Relaxed structures: Pmc21 AlInN2(100) [wurtzite (11-20)] on F-43m InP(110)

3 cells of AlInN2(100) on 4 of InP(110), with [010] along [001]; the film is strained by +3.4% and +2.1% in the plane and −1.5% along its normal. The learned potential PET-MAD placed the film on the substrate, for up to three pairs of terminations. DFT then relaxed up to 6 Å on each side of the interface, with the rest of the substrate held and the rest of the film rigid, and the same atoms of each slab alone.

The strained slab of Pmc21 AlInN2(100) [wurtzite (11-20)] alone (36 Al, 36 In and 72 N atoms), relaxed in r2SCAN+rVV10:
144
Lattice="0 5.886 0 -16.6482 0 0 0 0 30.72" pbc="T T F"
N -12.183 1.349 6.523
N -6.633 1.349 6.523
N -1.084 1.349 6.523
In -15.668 1.484 6.544
In -10.119 1.484 6.544
In -4.57 1.484 6.544
In -12.893 3.308 6.544
In -7.344 3.308 6.544
In -1.795 3.308 6.544
N -14.957 3.443 6.524
N -9.408 3.443 6.524
N -3.859 3.443 6.524
N -14.71 0.222 7.992
N -9.161 0.222 7.992
N -3.611 0.222 7.992
Al -12.786 0.397 8.015
Al -7.237 0.397 8.015
Al -1.688 0.397 8.015
Al -15.561 4.396 8.015
Al -10.011 4.396 8.015
Al -4.462 4.396 8.015
N -11.935 4.572 7.992
N -6.386 4.572 7.992
N -0.837 4.571 7.992
N -12.257 1.29 9.677
N -6.707 1.29 9.677
N -1.158 1.29 9.677
In -15.579 1.374 9.655
In -10.03 1.374 9.655
In -4.481 1.374 9.655
In -12.804 3.419 9.655
In -7.255 3.419 9.655
In -1.705 3.419 9.655
N -15.031 3.503 9.678
N -9.482 3.503 9.678
N -3.933 3.503 9.678
N -14.739 0.23 11.274
N -9.19 0.23 11.274
N -3.641 0.23 11.274
Al -12.813 0.388 11.274
Al -7.264 0.388 11.274
Al -1.714 0.388 11.274
Al -15.586 4.407 11.274
Al -10.037 4.407 11.274
Al -4.488 4.407 11.274
N -11.963 4.564 11.274
N -6.414 4.564 11.274
N -0.865 4.564 11.274
N -12.252 1.291 12.893
N -6.703 1.291 12.893
N -1.153 1.291 12.893
In -15.576 1.376 12.894
In -10.026 1.376 12.894
In -4.477 1.376 12.894
In -12.802 3.418 12.893
In -7.252 3.418 12.893
In -1.703 3.418 12.893
N -15.027 3.504 12.893
N -9.477 3.504 12.893
N -3.928 3.504 12.893
N -14.739 0.23 14.513
N -9.19 0.23 14.513
N -3.641 0.23 14.513
Al -12.813 0.388 14.513
Al -7.264 0.388 14.513
Al -1.714 0.388 14.513
Al -15.586 4.407 14.513
Al -10.037 4.407 14.513
Al -4.488 4.407 14.513
N -11.963 4.564 14.513
N -6.414 4.564 14.513
N -0.865 4.564 14.513
N -12.252 1.291 16.133
N -6.703 1.291 16.133
N -1.153 1.291 16.133
In -15.576 1.376 16.133
In -10.026 1.376 16.133
In -4.477 1.376 16.133
In -12.802 3.418 16.132
In -7.252 3.418 16.132
In -1.703 3.418 16.132
N -15.027 3.504 16.132
N -9.477 3.504 16.132
N -3.928 3.504 16.132
N -14.739 0.23 17.752
N -9.19 0.23 17.752
N -3.641 0.23 17.752
Al -12.813 0.388 17.752
Al -7.264 0.388 17.752
Al -1.714 0.388 17.752
Al -15.586 4.407 17.752
Al -10.037 4.407 17.752
Al -4.488 4.407 17.752
N -11.963 4.564 17.753
N -6.414 4.564 17.753
N -0.865 4.564 17.753
N -12.252 1.291 19.372
N -6.703 1.291 19.372
N -1.153 1.291 19.372
In -15.576 1.376 19.372
In -10.026 1.376 19.372
In -4.477 1.376 19.372
In -12.802 3.418 19.372
In -7.252 3.418 19.372
In -1.703 3.418 19.372
N -15.027 3.504 19.371
N -9.477 3.504 19.371
N -3.928 3.504 19.371
N -14.737 0.25 21.003
N -9.188 0.25 21.003
N -3.638 0.25 21.003
Al -12.805 0.378 20.956
Al -7.255 0.378 20.956
Al -1.706 0.378 20.956
Al -15.579 4.414 20.956
Al -10.03 4.414 20.956
Al -4.481 4.414 20.956
N -11.962 4.541 21.003
N -6.412 4.541 21.003
N -0.863 4.541 21.003
N -12.212 1.308 22.575
N -6.663 1.308 22.575
N -1.113 1.308 22.575
N -14.989 3.486 22.575
N -9.439 3.486 22.575
N -3.89 3.486 22.575
In -15.542 1.407 22.698
In -9.993 1.407 22.698
In -4.443 1.407 22.698
In -12.769 3.386 22.7
In -7.22 3.386 22.7
In -1.671 3.386 22.7
Al -12.861 0.166 23.913
Al -7.312 0.166 23.913
Al -1.763 0.166 23.913
Al -15.636 4.628 23.915
Al -10.087 4.628 23.915
Al -4.537 4.628 23.915
N -14.628 0.203 24.199
N -9.078 0.203 24.199
N -3.529 0.203 24.199
N -11.853 4.591 24.199
N -6.304 4.591 24.199
N -0.755 4.591 24.199

The interface (36 Al, 80 In, 72 N and 44 P atoms), relaxed in r2SCAN+rVV10:
232
Lattice="0 5.886 0 -16.6482 0 0 0 0 53.76" pbc="T T F"
P -14.569 4.235 6.632
P -10.407 4.235 6.632
P -6.245 4.235 6.632
P -2.083 4.235 6.632
In -12.489 5.468 7.293
In -8.327 5.468 7.293
In -4.165 5.468 7.293
In -0.003 5.468 7.293
In -14.565 2.93 8.852
In -10.403 2.93 8.852
In -6.24 2.93 8.852
In -2.079 2.93 8.852
P -16.646 1.466 8.953
P -12.484 1.466 8.953
P -8.322 1.466 8.953
P -4.16 1.466 8.953
P -14.566 4.383 10.986
P -10.404 4.383 10.986
P -6.242 4.383 10.986
P -2.08 4.383 10.986
In -16.646 5.865 11.046
In -12.484 5.865 11.046
In -8.322 5.865 11.046
In -4.16 5.865 11.046
P -12.486 1.472 13.092
P -8.324 1.472 13.092
P -4.162 1.472 13.092
P 0 1.472 13.092
In -14.567 2.943 13.092
In -10.405 2.943 13.092
In -6.243 2.943 13.092
In -2.081 2.943 13.092
In -12.486 0 15.174
In -8.324 0 15.174
In -4.162 0 15.174
In 0 0 15.174
P -14.567 4.415 15.174
P -10.405 4.415 15.174
P -6.243 4.415 15.174
P -2.081 4.415 15.174
P -12.486 1.472 17.255
P -8.324 1.472 17.255
P -4.162 1.472 17.255
P 0 1.472 17.255
In -14.567 2.943 17.255
In -10.405 2.943 17.255
In -6.243 2.943 17.255
In -2.081 2.943 17.255
In -12.486 0 19.335
In -8.324 0 19.335
In -4.162 0 19.335
In 0 0 19.335
P -14.567 4.415 19.335
P -10.405 4.415 19.335
P -6.243 4.415 19.335
P -2.081 4.415 19.335
P -12.486 1.472 21.416
P -8.324 1.472 21.416
P -4.162 1.472 21.416
P 0 1.472 21.416
In -14.567 2.943 21.416
In -10.405 2.943 21.416
In -6.243 2.943 21.416
In -2.081 2.943 21.416
In -8.334 0.067 23.533
P -14.563 4.408 23.475
P -10.375 4.408 23.54
P -6.272 4.444 23.509
P -2.104 4.374 23.504
In -0.024 5.841 23.455
In -12.455 5.867 23.498
In -4.177 5.855 23.469
In -14.661 2.778 25.425
P -4.25 1.447 25.541
In -2.097 2.811 25.524
P -0.06 1.276 25.577
P -12.441 1.508 25.557
P -8.242 1.662 25.564
In -6.152 3.128 25.678
In -10.401 3.098 25.754
In -13.017 0.05 27.519
P -14.658 4.111 27.535
In -3.796 0.123 27.624
In -8.382 0.189 27.587
P -2.296 4.051 27.695
In -0.092 5.559 27.704
P -10.37 4.644 27.818
P -6.038 4.425 27.972
N -5.621 3.164 29.241
N -13.877 1.186 29.38
N -2.991 1.276 29.376
N -8.346 1.525 29.367
Al -14.889 2.847 29.547
Al -3.611 3.041 29.463
Al -9.451 3.101 29.547
Al -1.024 1.158 29.62
N -0.047 2.676 29.648
Al -6.553 1.55 29.714
N -11.167 2.645 29.758
Al -12.167 1.241 29.979
In -14.966 0.103 30.961
In -9.348 0.282 30.974
In -0.96 3.972 31.002
In -3.704 0.167 31.058
N -5.946 0.431 31.078
N -14.323 3.887 31.088
N -3.235 3.931 31.09
In -12.14 3.986 31.069
N -8.742 4.043 31.08
In -6.565 4.23 31.062
N -0.53 0.187 31.208
N -11.514 0.137 31.275
N -14.06 1.287 32.636
N -5.737 2.971 32.634
Al -6.575 1.246 32.737
Al -1.022 1.181 32.75
N -2.965 1.341 32.7
N -8.491 1.355 32.665
N -11.267 2.877 32.75
N -0.183 2.884 32.743
Al -14.913 3.015 32.707
Al -9.359 3.07 32.705
Al -3.787 3.06 32.702
Al -12.133 1.172 32.787
In -14.898 0.198 34.327
In -9.349 0.198 34.327
In -3.8 0.198 34.327
N -11.574 0.284 34.327
N -6.024 0.284 34.327
N -0.475 0.284 34.327
N -14.349 3.956 34.327
In -12.123 4.042 34.328
N -8.8 3.956 34.327
In -6.574 4.042 34.328
N -3.25 3.956 34.327
In -1.024 4.042 34.328
Al -12.134 1.187 35.947
Al -6.584 1.187 35.947
Al -1.035 1.187 35.947
N -14.06 1.344 35.947
N -8.511 1.344 35.947
N -2.962 1.344 35.947
N -11.287 2.896 35.947
N -5.737 2.896 35.947
N -0.188 2.896 35.947
Al -14.91 3.054 35.947
Al -9.36 3.054 35.947
Al -3.811 3.054 35.947
In -14.898 0.198 37.566
In -9.349 0.198 37.566
In -3.8 0.198 37.566
N -11.574 0.284 37.566
N -6.024 0.284 37.566
N -0.475 0.284 37.566
N -14.349 3.956 37.567
In -12.123 4.042 37.567
N -8.8 3.956 37.567
In -6.574 4.042 37.567
N -3.25 3.956 37.567
In -1.024 4.042 37.567
Al -12.134 1.187 39.186
Al -6.584 1.187 39.186
Al -1.035 1.187 39.186
N -14.06 1.344 39.187
N -8.511 1.344 39.187
N -2.962 1.344 39.187
N -11.287 2.896 39.186
N -5.737 2.896 39.186
N -0.188 2.896 39.186
Al -14.91 3.054 39.186
Al -9.36 3.054 39.186
Al -3.811 3.054 39.186
In -14.898 0.198 40.806
In -9.349 0.198 40.806
In -3.8 0.198 40.806
N -11.574 0.284 40.805
N -6.024 0.284 40.805
N -0.475 0.284 40.805
N -14.349 3.956 40.806
In -12.123 4.042 40.806
N -8.8 3.956 40.806
In -6.574 4.042 40.806
N -3.25 3.956 40.806
In -1.024 4.042 40.806
Al -12.134 1.187 42.425
Al -6.584 1.187 42.425
Al -1.035 1.187 42.425
N -14.06 1.344 42.426
N -8.511 1.344 42.426
N -2.962 1.344 42.426
N -11.287 2.896 42.425
N -5.737 2.896 42.425
N -0.188 2.896 42.425
Al -14.91 3.054 42.425
Al -9.36 3.054 42.425
Al -3.811 3.054 42.425
In -14.899 0.196 44.031
In -9.35 0.196 44.031
In -3.801 0.196 44.031
N -11.579 0.283 44.029
N -6.029 0.283 44.029
N -0.48 0.283 44.029
N -14.353 3.956 44.029
In -12.125 4.042 44.033
N -8.804 3.956 44.029
In -6.575 4.042 44.033
N -3.254 3.956 44.029
In -1.026 4.042 44.033
Al -12.109 1.181 45.682
Al -6.56 1.181 45.682
Al -1.01 1.181 45.682
N -14.036 1.344 45.703
N -8.486 1.344 45.703
N -2.937 1.344 45.703
N -11.262 2.892 45.704
N -5.713 2.892 45.704
N -0.163 2.892 45.704
Al -14.884 3.055 45.683
Al -9.335 3.055 45.683
Al -3.786 3.055 45.683
In -14.992 0.065 47.132
In -9.442 0.065 47.132
In -3.893 0.065 47.132
In -12.216 4.167 47.138
In -6.666 4.167 47.138
In -1.117 4.167 47.138
N -11.498 0.233 47.176
N -5.948 0.233 47.176
N -0.399 0.233 47.176
N -14.271 3.999 47.178
N -8.721 3.999 47.178
N -3.172 3.999 47.178

The strained slab of Pmc21 AlInN2(100) [wurtzite (11-20)] alone (36 Al, 36 In and 72 N atoms), relaxed in r2SCAN+rVV10:
144
Lattice="0 5.886 0 -16.6482 0 0 0 0 30.72" pbc="T T F"
N -13.971 1.335 6.51
N -8.421 1.335 6.51
N -2.872 1.335 6.51
N -11.196 2.84 6.51
N -5.646 2.84 6.51
N -0.097 2.84 6.51
Al -12.202 1.377 6.795
Al -6.653 1.377 6.795
Al -1.103 1.377 6.795
Al -14.977 2.798 6.795
Al -9.428 2.798 6.795
Al -3.878 2.798 6.795
In -14.878 0.134 8.021
In -9.329 0.135 8.021
In -3.779 0.134 8.021
In -12.103 4.041 8.022
In -6.554 4.041 8.021
In -1.005 4.041 8.022
N -11.548 0.24 8.141
N -5.999 0.24 8.141
N -0.449 0.24 8.141
N -14.322 3.935 8.142
N -8.773 3.935 8.142
N -3.224 3.935 8.142
N -14.061 1.293 9.717
N -8.512 1.293 9.717
N -2.962 1.293 9.717
N -11.287 2.882 9.717
N -5.737 2.882 9.717
N -0.188 2.882 9.717
Al -12.132 1.164 9.761
Al -6.582 1.164 9.761
Al -1.033 1.164 9.761
Al -14.906 3.012 9.761
Al -9.357 3.012 9.761
Al -3.808 3.012 9.761
In -14.903 0.166 11.348
In -9.354 0.166 11.348
In -3.804 0.166 11.348
N -11.579 0.252 11.348
N -6.029 0.252 11.348
N -0.48 0.252 11.348
N -14.354 3.924 11.349
N -8.805 3.924 11.349
N -3.255 3.924 11.349
In -12.128 4.01 11.349
In -6.579 4.01 11.349
In -1.029 4.01 11.349
Al -12.139 1.154 12.968
Al -6.589 1.154 12.968
Al -1.04 1.154 12.968
N -14.065 1.312 12.969
N -8.516 1.312 12.969
N -2.966 1.312 12.969
N -11.292 2.863 12.968
N -5.742 2.863 12.968
N -0.193 2.863 12.968
Al -14.915 3.022 12.968
Al -9.365 3.022 12.968
Al -3.816 3.022 12.968
In -14.903 0.166 14.588
In -9.354 0.166 14.588
In -3.804 0.166 14.588
N -11.579 0.252 14.587
N -6.029 0.252 14.587
N -0.48 0.252 14.587
N -14.354 3.924 14.588
N -8.805 3.924 14.588
N -3.255 3.924 14.588
In -12.128 4.01 14.588
In -6.579 4.01 14.588
In -1.029 4.01 14.588
Al -12.139 1.154 16.207
Al -6.589 1.154 16.207
Al -1.04 1.154 16.207
N -14.065 1.312 16.208
N -8.516 1.312 16.208
N -2.966 1.312 16.208
N -11.292 2.863 16.208
N -5.742 2.863 16.208
N -0.193 2.863 16.208
Al -14.915 3.022 16.207
Al -9.365 3.022 16.207
Al -3.816 3.022 16.207
In -14.903 0.166 17.827
In -9.354 0.166 17.827
In -3.804 0.166 17.827
N -11.579 0.252 17.827
N -6.029 0.252 17.827
N -0.48 0.252 17.827
N -14.354 3.924 17.827
N -8.805 3.924 17.827
N -3.255 3.924 17.827
In -12.128 4.01 17.828
In -6.579 4.01 17.828
In -1.029 4.01 17.828
Al -12.139 1.154 19.447
Al -6.589 1.154 19.447
Al -1.04 1.154 19.447
N -14.065 1.312 19.447
N -8.516 1.312 19.447
N -2.966 1.312 19.447
N -11.292 2.863 19.447
N -5.742 2.863 19.447
N -0.193 2.863 19.447
Al -14.915 3.022 19.447
Al -9.365 3.022 19.447
Al -3.816 3.022 19.447
N -11.583 0.251 21.05
N -6.034 0.251 21.05
N -0.485 0.251 21.05
In -14.904 0.164 21.052
In -9.355 0.164 21.052
In -3.806 0.164 21.052
N -14.358 3.923 21.051
N -8.809 3.923 21.051
N -3.259 3.923 21.051
In -12.13 4.009 21.055
In -6.58 4.009 21.055
In -1.031 4.009 21.055
Al -12.114 1.149 22.703
Al -6.564 1.149 22.703
Al -1.015 1.149 22.703
N -14.041 1.312 22.724
N -8.491 1.312 22.724
N -2.942 1.312 22.724
N -11.267 2.86 22.725
N -5.718 2.86 22.725
N -0.168 2.86 22.725
Al -14.889 3.023 22.704
Al -9.34 3.023 22.704
Al -3.791 3.023 22.704
In -14.997 0.032 24.153
In -9.447 0.032 24.153
In -3.898 0.032 24.153
N -11.502 0.201 24.198
N -5.953 0.201 24.198
N -0.404 0.201 24.198
N -14.275 3.967 24.199
N -8.726 3.967 24.199
N -3.177 3.967 24.199
In -12.22 4.135 24.159
In -6.671 4.135 24.159
In -1.122 4.135 24.159
